Relaxed structures: Cmcm La3TaO7(110) on Ibam Ba2ZnAs2(110)

2 cells of La3TaO7(110) on 2 of Ba2ZnAs2(110), with [1-10] along [001]; the film is strained by −2.6% and −2.9% in the plane and +2.1% along its normal. The learned potential PET-MAD placed the film on the substrate, for up to three pairs of terminations. DFT then relaxed up to 6 Å on each side of the interface, with the rest of the substrate held and the rest of the film rigid, and the same atoms of each slab alone.

The interface (32 As, 32 Ba, 36 La, 84 O, 12 Ta and 16 Zn atoms), relaxed in r2SCAN+rVV10:
212
Lattice="6.543 0 0 0 15.0958 0 0 0 57.6" pbc="T T F"
Ba 6.538 1.226 7.256
Ba 3.267 8.774 7.256
As 3.27 1.229 7.925
As 6.541 8.777 7.925
Ba 3.269 4.401 8.795
Ba 6.541 11.948 8.795
As 6.539 3.68 9.23
As 3.268 11.228 9.23
Zn 1.689 1.819 9.846
Zn 4.849 1.82 9.85
Zn 1.578 9.368 9.85
Zn 4.96 9.367 9.846
As 3.271 7.455 10.311
As 6.542 15.003 10.311
Ba 6.54 6.683 10.681
Ba 3.269 14.231 10.681
As 3.269 2.52 11.698
As 6.541 10.068 11.698
Ba 0 2.568 12.496
Ba 3.272 10.116 12.496
Ba 3.272 5.565 13.184
Ba 0 13.113 13.184
As 0 5.617 14.011
As 3.272 13.165 14.011
Ba 3.272 1.344 14.888
Ba 0 8.892 14.888
As 0 0.643 15.328
As 3.272 8.191 15.328
Zn 1.636 6.272 15.902
Zn 4.907 6.272 15.902
Zn 1.636 13.82 15.902
Zn 4.907 13.82 15.902
As 3.272 4.354 16.477
As 0 11.902 16.477
Ba 0 3.653 16.917
Ba 3.272 11.201 16.917
As 0 6.928 17.794
As 3.272 14.476 17.794
Ba 3.272 6.98 18.621
Ba 0 14.528 18.621
Ba 3.272 2.429 19.308
Ba 0 9.977 19.308
As 0 2.481 20.135
As 3.272 10.029 20.135
Ba 0 5.755 21.012
Ba 3.272 13.303 21.012
As 3.272 5.054 21.453
As 0 12.602 21.453
Zn 1.636 3.136 22.027
Zn 4.907 3.136 22.027
Zn 1.636 10.684 22.027
Zn 4.907 10.684 22.027
As 3.272 1.218 22.601
As 0 8.766 22.601
Ba 0 0.517 23.042
Ba 3.272 8.065 23.042
As 0 3.791 23.919
As 3.272 11.339 23.919
Ba 3.272 3.844 24.745
Ba 0 11.392 24.745
Ba 0 6.84 25.433
Ba 3.272 14.388 25.433
As 3.31 6.802 26.108
As 6.508 14.435 26.084
Ba 3.501 9.957 27.034
Ba 6.316 2.571 27.077
As 2.954 2.092 27.668
As 0.335 9.565 27.671
Zn 1.429 0.047 28.081
Zn 1.938 7.384 28.119
Ba 5.993 12.681 28.704
Zn 5.787 7.725 28.808
Zn 4.018 0.316 28.893
As 2.804 13.213 28.889
As 0.45 5.56 28.98
Ba 3.859 4.94 29.374
As 6.25 0.685 29.811
As 3.644 8.183 29.785
Ba 1.677 10.424 31.049
Ba 1.263 2.986 31.54
La 1.529 6.686 31.805
La 1.545 14.048 31.838
O 2.844 4.946 31.944
O 2.712 12.242 32.275
La 4.878 0.829 32.4
O 2.633 0.897 32.455
La 4.837 8.623 32.511
O 2.579 8.585 32.706
O 5.903 6.547 32.848
O 6.21 10.517 32.852
O 5.944 13.886 32.87
O 5.561 3.03 32.964
O 0.015 0.957 34.343
O 1.525 3.197 34.329
La 3.442 4.695 34.339
O 1.589 6.262 34.347
O 1.583 13.887 34.45
O 0.089 8.509 34.522
La 3.393 12.246 34.46
Ta 6.193 2.837 34.82
Ta 6.25 6.604 34.823
O 4.354 9.989 34.758
Ta 6.303 10.422 34.806
Ta 6.224 14.133 34.829
O 4.321 14.577 34.891
La 2.476 1.011 35.013
O 4.335 6.936 34.989
O 1.621 10.786 35.009
La 2.497 8.491 35.061
O 4.295 2.543 35.281
O 5.91 4.732 35.266
O 5.821 12.283 35.266
O 0.11 2.508 36.736
O 3.184 4.749 36.842
O 0.074 6.889 36.753
O 6.365 10.086 36.831
O 0.007 14.454 36.754
O 3.221 12.317 36.917
O 2.93 0.92 37.28
O 2.962 8.476 37.323
La 0.96 4.706 37.507
La 0.96 12.254 37.507
La 4.235 2.821 37.994
La 4.233 6.592 37.993
La 4.235 10.369 37.994
La 4.233 14.14 37.993
La 0.964 0.932 38.479
La 0.964 8.48 38.479
O 5.511 4.707 38.666
O 5.511 12.255 38.666
O 5.274 0.932 39.026
O 5.274 8.48 39.026
O 1.79 3.129 39.246
O 1.796 6.284 39.241
O 1.79 10.677 39.246
O 1.796 13.832 39.241
O 2.486 0.932 40.699
O 2.486 8.48 40.699
O 4.087 3.122 40.781
O 4.089 6.29 40.775
O 4.087 10.67 40.781
O 4.089 13.838 40.775
La 5.894 4.706 40.979
La 5.894 12.254 40.979
Ta 2.19 2.819 41.181
Ta 2.192 6.592 41.179
Ta 2.19 10.367 41.181
Ta 2.192 14.14 41.179
La 5.03 0.932 41.382
La 5.03 8.48 41.382
O 0.293 2.517 41.586
O 0.293 6.895 41.578
O 0.293 10.065 41.586
O 0.293 14.443 41.578
O 1.894 4.706 41.663
O 1.894 12.254 41.663
O 2.586 2.509 43.118
O 2.589 6.903 43.114
O 2.586 10.057 43.118
O 2.589 14.451 43.114
O 5.649 4.706 43.333
O 5.649 12.254 43.333
O 5.412 0.933 43.695
O 5.412 8.481 43.695
La 3.415 4.706 43.883
La 3.415 12.254 43.883
La 0.147 2.821 44.369
La 0.145 6.592 44.368
La 0.147 10.369 44.369
La 0.145 14.14 44.368
La 3.42 0.932 44.854
La 3.42 8.48 44.854
O 1.423 4.707 45.041
O 1.423 12.255 45.041
O 1.186 0.986 45.445
O 1.186 8.534 45.445
O 4.421 6.31 45.46
O 4.421 13.858 45.46
O 4.239 3.195 45.654
O 4.239 10.742 45.654
O 5.003 0.982 47.01
O 0.057 6.233 47.02
O 5.003 8.53 47.01
O 0.057 13.781 47.02
O 0.045 3.128 47.186
O 0.045 10.676 47.186
La 1.842 4.7 47.331
La 1.842 12.248 47.331
Ta 4.676 6.622 47.429
Ta 4.676 14.17 47.429
Ta 4.723 2.836 47.516
O 2.79 6.937 47.537
Ta 4.723 10.384 47.516
O 2.79 14.485 47.537
La 0.93 0.814 47.92
La 0.93 8.361 47.92
O 2.808 2.488 47.99
O 4.348 4.765 48.015
O 2.808 10.036 47.99
O 4.348 12.313 48.015
O 5.329 6.945 49.23
O 5.329 14.492 49.23
O 5.051 2.763 49.506
O 5.051 10.311 49.506
O 1.407 4.435 49.83
O 1.407 11.983 49.83
La 5.865 4.912 49.989
La 5.865 12.46 49.989
O 1.567 0.99 50.156
O 1.567 8.538 50.156
La 2.784 2.576 50.369
La 2.784 10.124 50.369

The strained slab of Cmcm La3TaO7(110) alone (36 La, 84 O and 12 Ta atoms), relaxed in r2SCAN+rVV10:
132
Lattice="6.543 0 0 0 15.0958 0 0 0 32" pbc="T T F"
La 1.591 6.205 6.819
La 1.594 13.758 6.816
O 2.931 4.66 7.059
O 2.933 12.211 7.057
O 2.939 0.52 7.293
La 5.033 1.285 7.286
O 2.938 8.064 7.294
La 5.032 8.83 7.285
O 6.31 3.168 7.743
O 5.9 6.652 7.687
O 6.309 10.712 7.741
O 5.904 14.204 7.684
O 1.582 6.176 9.197
O 1.583 13.726 9.195
O 0.166 0.976 9.285
La 3.485 4.621 9.286
O 0.165 8.522 9.286
La 3.484 12.168 9.285
O 4.438 2.344 9.4
O 4.437 9.891 9.398
Ta 6.426 2.909 9.631
Ta 6.425 10.456 9.629
La 2.59 0.869 9.749
Ta 6.227 6.646 9.672
La 2.589 8.416 9.75
Ta 6.227 14.194 9.669
O 1.738 3.147 9.893
O 1.738 10.695 9.891
O 4.367 6.875 10.034
O 4.367 14.423 10.03
O 5.906 4.74 10.078
O 5.907 12.288 10.074
O 0.145 6.913 11.563
O 6.336 10.109 11.649
O 0.145 14.461 11.562
O 6.337 2.561 11.651
O 3.242 4.739 11.751
O 3.242 12.287 11.75
O 2.945 0.946 12.055
O 2.945 8.494 12.055
La 0.974 4.71 12.327
La 0.974 12.258 12.327
La 4.248 2.825 12.813
La 4.247 6.596 12.812
La 4.248 10.373 12.813
La 4.247 14.144 12.812
La 0.978 0.936 13.298
La 0.978 8.484 13.298
O 5.525 4.711 13.485
O 5.525 12.258 13.485
O 5.287 0.936 13.845
O 5.287 8.484 13.845
O 1.804 3.133 14.066
O 1.809 6.288 14.06
O 1.804 10.681 14.066
O 1.809 13.836 14.06
O 2.5 0.936 15.519
O 2.5 8.484 15.519
O 4.101 3.126 15.6
O 4.102 6.295 15.594
O 4.101 10.674 15.6
O 4.102 13.842 15.594
La 5.908 4.71 15.799
La 5.908 12.258 15.799
Ta 2.203 2.823 16
Ta 2.205 6.596 15.998
Ta 2.203 10.37 16
Ta 2.205 14.144 15.998
La 5.044 0.936 16.201
La 5.044 8.484 16.201
O 0.307 2.521 16.405
O 0.306 6.899 16.397
O 0.307 10.069 16.405
O 0.306 14.447 16.397
O 1.908 4.71 16.482
O 1.908 12.258 16.482
O 2.599 2.513 17.937
O 2.603 6.907 17.934
O 2.599 10.061 17.937
O 2.603 14.455 17.934
O 5.663 4.71 18.152
O 5.663 12.258 18.152
O 5.425 0.937 18.514
O 5.425 8.485 18.514
La 3.429 4.71 18.702
La 3.429 12.258 18.702
La 0.16 2.825 19.189
La 0.159 6.596 19.188
La 0.16 10.373 19.189
La 0.159 14.144 19.188
La 3.433 0.936 19.673
La 3.433 8.484 19.673
O 1.437 4.711 19.86
O 1.437 12.258 19.86
O 1.2 0.99 20.265
O 4.434 6.314 20.279
O 1.2 8.538 20.265
O 4.434 13.862 20.279
O 4.252 3.199 20.473
O 4.252 10.746 20.473
O 5.016 0.986 21.829
O 0.07 6.237 21.839
O 5.016 8.534 21.829
O 0.07 13.785 21.839
O 0.059 3.132 22.006
O 0.059 10.68 22.006
La 1.856 4.704 22.151
Ta 4.69 6.626 22.248
La 1.856 12.252 22.151
Ta 4.69 14.174 22.248
Ta 4.737 2.84 22.335
Ta 4.737 10.388 22.335
O 2.803 6.941 22.356
O 2.803 14.489 22.356
La 0.943 0.818 22.74
La 0.943 8.366 22.74
O 2.822 2.492 22.809
O 4.362 4.769 22.834
O 2.822 10.04 22.809
O 4.362 12.317 22.834
O 5.343 6.949 24.049
O 5.343 14.496 24.049
O 5.064 2.767 24.325
O 5.064 10.315 24.325
O 1.42 4.439 24.649
O 1.42 11.987 24.649
La 5.878 4.916 24.808
La 5.878 12.464 24.808
O 1.581 0.994 24.975
O 1.581 8.542 24.975
La 2.797 2.58 25.188
La 2.797 10.128 25.188

The interface (32 As, 32 Ba, 36 La, 84 O, 12 Ta and 16 Zn atoms), relaxed in r2SCAN+rVV10:
212
Lattice="6.543 0 0 0 15.0958 0 0 0 57.6" pbc="T T F"
Ba 6.538 1.226 6.625
Ba 3.267 8.774 6.625
As 3.27 1.229 7.294
As 6.541 8.777 7.294
Ba 3.269 4.401 8.165
Ba 6.541 11.948 8.165
As 6.539 3.68 8.599
As 3.268 11.228 8.599
Zn 1.689 1.819 9.215
Zn 4.849 1.82 9.219
Zn 1.578 9.368 9.219
Zn 4.96 9.367 9.215
As 3.271 7.455 9.68
As 6.542 15.003 9.68
Ba 6.54 6.683 10.051
Ba 3.269 14.231 10.051
As 3.269 2.52 11.067
As 6.541 10.068 11.067
Ba 0 2.568 11.866
Ba 3.272 10.116 11.866
Ba 3.272 5.565 12.554
Ba 0 13.113 12.554
As 0 5.617 13.38
As 3.272 13.165 13.38
Ba 3.272 1.344 14.257
Ba 0 8.892 14.257
As 0 0.643 14.698
As 3.272 8.191 14.698
Zn 1.636 6.272 15.272
Zn 4.907 6.272 15.272
Zn 1.636 13.82 15.272
Zn 4.907 13.82 15.272
As 3.272 4.354 15.846
As 0 11.902 15.846
Ba 0 3.653 16.287
Ba 3.272 11.201 16.287
As 0 6.928 17.164
As 3.272 14.476 17.164
Ba 3.272 6.98 17.99
Ba 0 14.528 17.99
Ba 3.272 2.429 18.678
Ba 0 9.977 18.678
As 0 2.481 19.504
As 3.272 10.029 19.504
Ba 0 5.755 20.381
Ba 3.272 13.303 20.381
As 3.272 5.054 20.822
As 0 12.602 20.822
Zn 1.636 3.136 21.396
Zn 4.907 3.136 21.396
Zn 1.636 10.684 21.396
Zn 4.907 10.684 21.396
As 3.272 1.218 21.97
As 0 8.766 21.97
Ba 0 0.517 22.411
Ba 3.272 8.065 22.411
As 0 3.791 23.288
As 3.272 11.339 23.288
Ba 3.272 3.844 24.115
Ba 0 11.392 24.115
Ba 0 6.84 24.802
Ba 3.272 14.388 24.802
As 0.028 14.579 25.605
As 3.259 6.775 25.701
Ba 3.307 9.992 26.486
Ba 6.526 2.599 26.777
As 0.015 9.314 26.915
As 3.265 1.875 27.272
Zn 4.934 7.446 27.587
Zn 1.616 7.455 27.583
As 3.34 12.963 27.598
Zn 4.874 15.009 27.597
Zn 1.67 15.058 27.589
Ba 0.132 12.314 28.076
As 6.497 5.652 28.347
Ba 3.233 4.909 28.673
As 3.341 8.173 29.462
As 6.396 0.141 29.604
Ba 0.044 8.357 30.344
O 1.488 11.932 30.34
Ba 3.178 14.091 30.4
O 1.897 3.912 30.524
La 2.848 10.49 31.316
La 2.76 2.287 31.511
La 6.536 4.569 31.487
La 0.032 12.806 31.791
O 4.332 12.161 31.865
O 4.471 3.772 32.084
O 0.611 10.136 32.429
O 1.593 14.583 32.503
O 0.656 2.477 32.601
O 0.242 6.805 32.574
O 3.089 9.984 33.732
O 1.518 4.662 33.852
O 1.651 12.245 33.871
O 3.005 2.338 34.042
O 3.043 6.882 34.028
La 4.974 0.921 34.125
La 4.927 8.349 34.076
O 5.958 13.779 34.056
Ta 1.151 6.54 34.326
Ta 1.17 10.352 34.315
Ta 1.128 2.826 34.449
La 4.089 4.659 34.372
La 4.138 12.178 34.406
Ta 1.385 14.181 34.367
O 3.267 14.438 34.661
O 0.921 8.459 34.759
O 5.852 10.591 34.806
O 0.82 0.886 34.904
O 5.798 3.052 34.905
O 5.786 6.276 34.932
O 1.663 10.622 36.222
O 1.499 6.26 36.279
O 4.739 0.884 36.393
O 1.551 3.069 36.36
O 4.676 8.472 36.357
O 1.308 13.767 36.351
O 4.364 4.64 36.727
O 4.43 12.221 36.723
La 2.446 0.876 37.002
La 2.446 8.424 37.002
La 5.718 2.762 37.488
La 5.72 6.539 37.489
La 5.718 10.31 37.488
La 5.72 14.087 37.489
La 2.45 4.65 37.973
La 2.45 12.198 37.973
O 0.454 0.877 38.16
O 0.454 8.425 38.16
O 0.216 4.65 38.521
O 0.216 12.198 38.521
O 3.281 2.454 38.736
O 3.275 6.847 38.741
O 3.281 10.002 38.736
O 3.275 14.395 38.741
O 3.972 4.65 40.194
O 3.972 12.198 40.194
O 5.574 2.461 40.269
O 5.572 6.84 40.275
O 5.574 10.008 40.269
O 5.572 14.388 40.275
La 0.837 0.876 40.474
La 0.837 8.424 40.474
Ta 3.677 2.762 40.674
Ta 3.675 6.537 40.676
Ta 3.677 10.31 40.674
Ta 3.675 14.084 40.676
La 6.516 4.65 40.876
La 6.516 12.198 40.876
O 1.778 3.065 41.073
O 1.779 6.234 41.081
O 1.778 10.613 41.073
O 1.779 13.782 41.081
O 3.38 0.876 41.158
O 3.38 8.424 41.158
O 4.074 3.073 42.609
O 4.071 6.227 42.613
O 4.074 10.621 42.609
O 4.071 13.775 42.613
O 0.592 0.876 42.828
O 0.592 8.424 42.828
O 0.354 4.651 43.189
O 0.354 12.199 43.189
La 4.901 0.876 43.378
La 4.901 8.424 43.378
La 1.631 2.762 43.863
La 1.632 6.539 43.864
La 1.631 10.31 43.863
La 1.632 14.087 43.864
La 4.905 4.65 44.349
La 4.905 12.198 44.349
O 2.909 0.877 44.536
O 2.909 8.425 44.536
O 5.778 2.468 45.046
O 2.673 4.667 44.99
O 5.778 10.016 45.046
O 2.673 12.215 44.99
O 5.747 6.878 45.053
O 5.747 14.425 45.053
O 1.532 2.471 46.421
O 1.532 10.019 46.421
O 6.452 4.68 46.465
O 1.536 6.811 46.504
O 6.452 12.228 46.465
O 1.536 14.359 46.504
La 3.257 0.888 46.89
Ta 6.203 6.564 46.943
La 3.257 8.436 46.89
Ta 6.203 14.112 46.943
Ta 6.152 2.791 47.002
Ta 6.152 10.339 47.002
La 2.378 4.589 47.262
La 2.378 12.137 47.262
O 4.271 3.133 47.355
O 4.301 6.176 47.425
O 4.271 10.681 47.355
O 4.301 13.724 47.425
O 5.826 0.908 47.526
O 5.826 8.456 47.526
O 0.435 3.126 48.708
O 0.435 10.674 48.708
O 0.114 6.31 48.827
O 0.114 13.858 48.827
O 2.877 0.3 49.28
O 2.877 7.848 49.28
La 0.728 0.973 49.681
La 0.728 8.521 49.681
La 4.504 6.429 49.897
La 4.504 13.977 49.897
O 5.628 0.279 50.96
O 5.628 7.827 50.96

The strained slab of Cmcm La3TaO7(110) alone (36 La, 84 O and 12 Ta atoms), relaxed in r2SCAN+rVV10:
132
Lattice="6.543 0 0 0 15.0958 0 0 0 33.6" pbc="T T F"
O 1.764 3.963 6.466
O 1.764 11.51 6.466
La 2.883 2.554 7.546
La 2.883 10.102 7.546
La 0.119 4.668 7.778
La 0.119 12.216 7.778
O 4.516 3.987 8.157
O 4.516 11.535 8.157
O 0.75 2.471 8.62
O 0.75 10.019 8.62
O 0.33 6.801 8.794
O 0.33 14.349 8.794
O 1.565 4.608 9.943
O 1.565 12.156 9.943
O 3.095 2.328 10.023
O 3.095 9.876 10.023
O 3.105 6.836 10.113
O 3.105 14.384 10.113
La 5.021 0.733 10.223
La 5.021 8.281 10.223
Ta 1.197 2.712 10.527
Ta 1.229 6.479 10.486
Ta 1.197 10.26 10.527
Ta 1.229 14.027 10.486
La 4.135 4.585 10.559
La 4.135 12.132 10.559
O 5.861 2.955 10.94
O 5.861 10.503 10.94
O 0.945 0.832 10.997
O 0.945 8.38 10.997
O 5.85 6.176 11.093
O 5.85 13.724 11.093
O 1.644 3.031 12.409
O 1.601 6.169 12.426
O 1.644 10.579 12.409
O 1.601 13.717 12.426
O 4.72 0.822 12.495
O 4.72 8.37 12.495
O 4.432 4.54 12.885
O 4.432 12.088 12.885
La 2.487 0.803 13.133
La 2.487 8.351 13.133
La 5.76 2.689 13.619
La 5.761 6.466 13.62
La 5.76 10.237 13.619
La 5.761 14.014 13.62
La 2.491 4.577 14.105
La 2.491 12.125 14.105
O 0.495 0.804 14.292
O 0.495 8.351 14.292
O 0.257 4.577 14.652
O 0.257 12.125 14.652
O 3.323 2.381 14.867
O 3.317 6.774 14.873
O 3.323 9.929 14.867
O 3.317 14.322 14.873
O 4.013 4.577 16.325
O 4.013 12.125 16.325
O 5.615 2.388 16.401
O 5.614 6.767 16.407
O 5.615 9.935 16.401
O 5.614 14.315 16.407
La 0.878 0.803 16.605
La 0.878 8.351 16.605
Ta 3.719 2.689 16.805
Ta 3.716 6.463 16.807
Ta 3.719 10.237 16.805
Ta 3.716 14.011 16.807
La 0.014 4.577 17.008
La 0.014 12.125 17.008
O 1.819 2.992 17.204
O 1.82 6.162 17.212
O 1.819 10.54 17.204
O 1.82 13.709 17.212
O 3.421 0.803 17.289
O 3.421 8.351 17.289
O 4.116 3 18.741
O 4.112 6.154 18.744
O 4.116 10.548 18.741
O 4.112 13.702 18.744
O 0.633 0.803 18.959
O 0.633 8.351 18.959
O 0.395 4.578 19.32
O 0.395 12.126 19.32
La 4.942 0.803 19.509
La 4.942 8.351 19.509
La 1.672 2.689 19.994
La 1.673 6.466 19.995
La 1.672 10.237 19.994
La 1.673 14.014 19.995
La 4.946 4.577 20.48
La 4.946 12.125 20.48
O 2.95 0.804 20.667
O 2.95 8.351 20.667
O 2.714 4.594 21.122
O 2.714 12.142 21.122
O 5.82 2.395 21.178
O 5.788 6.804 21.184
O 5.82 9.943 21.178
O 5.788 14.352 21.184
O 1.574 2.398 22.552
O 6.494 4.607 22.596
O 1.577 6.738 22.636
O 1.574 9.946 22.552
O 6.494 12.155 22.596
O 1.577 14.286 22.636
La 3.298 0.815 23.021
La 3.298 8.363 23.021
Ta 6.194 2.718 23.133
Ta 6.244 6.491 23.074
Ta 6.194 10.266 23.133
Ta 6.244 14.039 23.074
La 2.419 4.516 23.393
La 2.419 12.064 23.393
O 4.312 3.06 23.486
O 4.312 10.608 23.486
O 4.342 6.103 23.557
O 4.342 13.651 23.557
O 5.867 0.836 23.658
O 5.867 8.383 23.658
O 0.476 3.053 24.839
O 0.476 10.601 24.839
O 0.156 6.237 24.959
O 0.156 13.785 24.959
O 2.919 0.228 25.411
O 2.919 7.775 25.411
La 0.769 0.9 25.813
La 0.769 8.448 25.813
La 4.546 6.356 26.028
La 4.546 13.904 26.028
O 5.669 0.206 27.092
O 5.669 7.754 27.092

The interface (32 As, 32 Ba, 36 La, 84 O, 12 Ta and 16 Zn atoms), relaxed in r2SCAN+rVV10:
212
Lattice="6.543 0 0 0 15.0958 0 0 0 60.48" pbc="T T F"
Ba 6.538 1.226 7.899
Ba 3.267 8.774 7.899
As 3.27 1.229 8.568
As 6.541 8.777 8.568
Ba 3.269 4.401 9.438
Ba 6.541 11.948 9.438
As 6.539 3.68 9.873
As 3.268 11.228 9.873
Zn 1.689 1.819 10.489
Zn 4.849 1.82 10.493
Zn 1.578 9.368 10.493
Zn 4.96 9.367 10.489
As 3.271 7.455 10.954
As 6.542 15.003 10.954
Ba 6.54 6.683 11.324
Ba 3.269 14.231 11.324
As 3.269 2.52 12.341
As 6.541 10.068 12.341
Ba 0 2.568 13.139
Ba 3.272 10.116 13.139
Ba 3.272 5.565 13.827
Ba 0 13.113 13.827
As 0 5.617 14.654
As 3.272 13.165 14.654
Ba 3.272 1.344 15.531
Ba 0 8.892 15.531
As 0 0.643 15.971
As 3.272 8.191 15.971
Zn 1.636 6.272 16.545
Zn 4.907 6.272 16.545
Zn 1.636 13.82 16.545
Zn 4.907 13.82 16.545
As 3.272 4.354 17.12
As 0 11.902 17.12
Ba 0 3.653 17.56
Ba 3.272 11.201 17.56
As 0 6.928 18.437
As 3.272 14.476 18.437
Ba 3.272 6.98 19.264
Ba 0 14.528 19.264
Ba 3.272 2.429 19.951
Ba 0 9.977 19.951
As 0 2.481 20.778
As 3.272 10.029 20.778
Ba 0 5.755 21.655
Ba 3.272 13.303 21.655
As 3.272 5.054 22.096
As 0 12.602 22.096
Zn 1.636 3.136 22.67
Zn 4.907 3.136 22.67
Zn 1.636 10.684 22.67
Zn 4.907 10.684 22.67
As 3.272 1.218 23.244
As 0 8.766 23.244
Ba 0 0.517 23.685
Ba 3.272 8.065 23.685
As 0 3.791 24.562
As 3.272 11.339 24.562
Ba 3.272 3.844 25.388
Ba 0 11.392 25.388
Ba 0 6.84 26.076
Ba 3.272 14.388 26.076
As 0.131 14.554 26.735
As 3.209 6.869 26.789
Ba 3.015 9.953 27.727
Ba 6.375 2.455 27.857
As 6.263 9.434 28.195
As 3.159 1.926 28.502
Zn 4.741 7.511 28.866
Zn 1.558 15.081 28.967
Ba 6.335 12.481 29.083
Ba 2.858 5.002 29.361
As 6.197 5.625 29.433
Zn 1.01 7.716 29.379
Zn 4.349 0.023 29.524
As 3.048 13.037 29.606
As 3.111 8.041 30.729
As 6.361 0.426 30.778
O 6.426 11.521 31.427
O 1.064 3.721 31.504
La 4.267 10.916 31.814
La 5.433 3.48 31.9
Ba 2.365 1.76 32.052
Ba 0.81 9.379 32.429
La 1.616 5.568 32.586
La 0.85 13.09 32.636
O 3.35 4.178 32.777
O 2.443 11.38 32.932
O 6.026 5.133 33.562
O 5.138 2.23 33.84
O 5.388 12.688 33.829
O 5.2 9.838 33.852
O 1.518 2.063 34.761
O 1.678 5.422 35.009
O 0.013 7.542 34.956
O 6.468 15.024 34.992
O 1.415 9.695 35.095
O 1.429 12.963 35.059
La 3.426 3.681 35.2
La 3.272 11.297 35.232
Ta 6.156 1.8 35.424
Ta 6.204 5.646 35.441
Ta 6.043 9.368 35.576
Ta 6.008 13.203 35.6
La 2.442 0.018 35.832
O 4.34 5.913 35.832
La 2.518 7.551 35.757
O 6.03 3.733 35.974
O 5.906 11.284 36.109
O 4.158 13.474 36.122
O 4.316 1.543 36.217
O 4.192 9.122 36.192
O 0.291 1.491 37.301
O 0.123 5.944 37.372
O 6.53 9.044 37.487
O 6.523 13.497 37.507
O 3.09 3.767 37.593
O 3.06 11.286 37.622
O 2.822 7.458 37.969
O 2.818 15.049 38.023
La 0.847 3.726 38.212
La 0.847 11.274 38.212
La 4.121 1.841 38.699
La 4.12 5.613 38.698
La 4.121 9.389 38.699
La 4.12 13.161 38.698
La 0.851 7.5 39.183
La 0.851 15.048 39.183
O 5.398 3.727 39.37
O 5.398 11.275 39.37
O 5.16 7.501 39.731
O 5.16 15.049 39.731
O 1.683 5.305 39.946
O 1.683 12.853 39.946
O 1.677 2.149 39.951
O 1.677 9.697 39.951
O 2.373 7.5 41.404
O 2.373 15.048 41.404
O 3.974 2.142 41.485
O 3.975 5.311 41.479
O 3.974 9.69 41.485
O 3.975 12.859 41.479
La 5.781 3.727 41.684
La 5.781 11.274 41.684
Ta 2.076 1.839 41.886
Ta 2.078 5.612 41.884
Ta 2.076 9.387 41.886
Ta 2.078 13.16 41.884
La 4.917 7.501 42.086
La 4.917 15.049 42.086
O 0.18 1.537 42.291
O 0.179 5.916 42.283
O 0.18 9.085 42.291
O 0.179 13.464 42.283
O 1.781 3.727 42.368
O 1.781 11.275 42.368
O 2.472 1.53 43.823
O 2.476 5.924 43.819
O 2.472 9.078 43.823
O 2.476 13.471 43.819
O 5.536 3.727 44.038
O 5.536 11.275 44.038
O 5.298 7.501 44.399
O 5.298 15.049 44.399
La 3.302 3.726 44.588
La 3.302 11.274 44.588
La 0.033 1.841 45.074
La 0.032 5.613 45.073
La 0.033 9.389 45.074
La 0.032 13.161 45.073
La 3.306 7.5 45.559
La 3.306 15.048 45.559
O 1.31 3.727 45.746
O 1.31 11.275 45.746
O 1.075 0.003 46.17
O 1.075 7.551 46.17
O 4.157 2.163 46.263
O 4.154 5.294 46.274
O 4.157 9.711 46.263
O 4.154 12.841 46.274
O 6.455 5.342 47.596
O 6.455 12.89 47.596
O 4.779 7.526 47.682
O 4.779 15.074 47.682
O 6.448 2.172 47.794
O 6.448 9.72 47.794
La 1.617 3.805 47.994
La 1.617 11.353 47.994
Ta 4.573 1.88 48.171
Ta 4.566 5.596 48.232
Ta 4.573 9.428 48.171
Ta 4.566 13.144 48.232
La 0.843 7.494 48.543
La 0.843 15.042 48.543
O 2.615 1.621 48.637
O 2.67 5.956 48.567
O 2.615 9.169 48.637
O 2.67 13.504 48.567
O 4.126 3.741 48.713
O 4.126 11.289 48.713
O 5.43 6.028 49.923
O 5.43 13.576 49.923
O 4.948 1.366 50.034
O 4.948 8.914 50.034
O 1.153 0.618 50.998
O 1.153 8.166 50.998
La 2.913 1.945 51.117
La 2.913 9.493 51.117
La 5.684 7.408 51.689
La 5.684 14.956 51.689
O 4 0.888 52.593
O 4 8.435 52.593
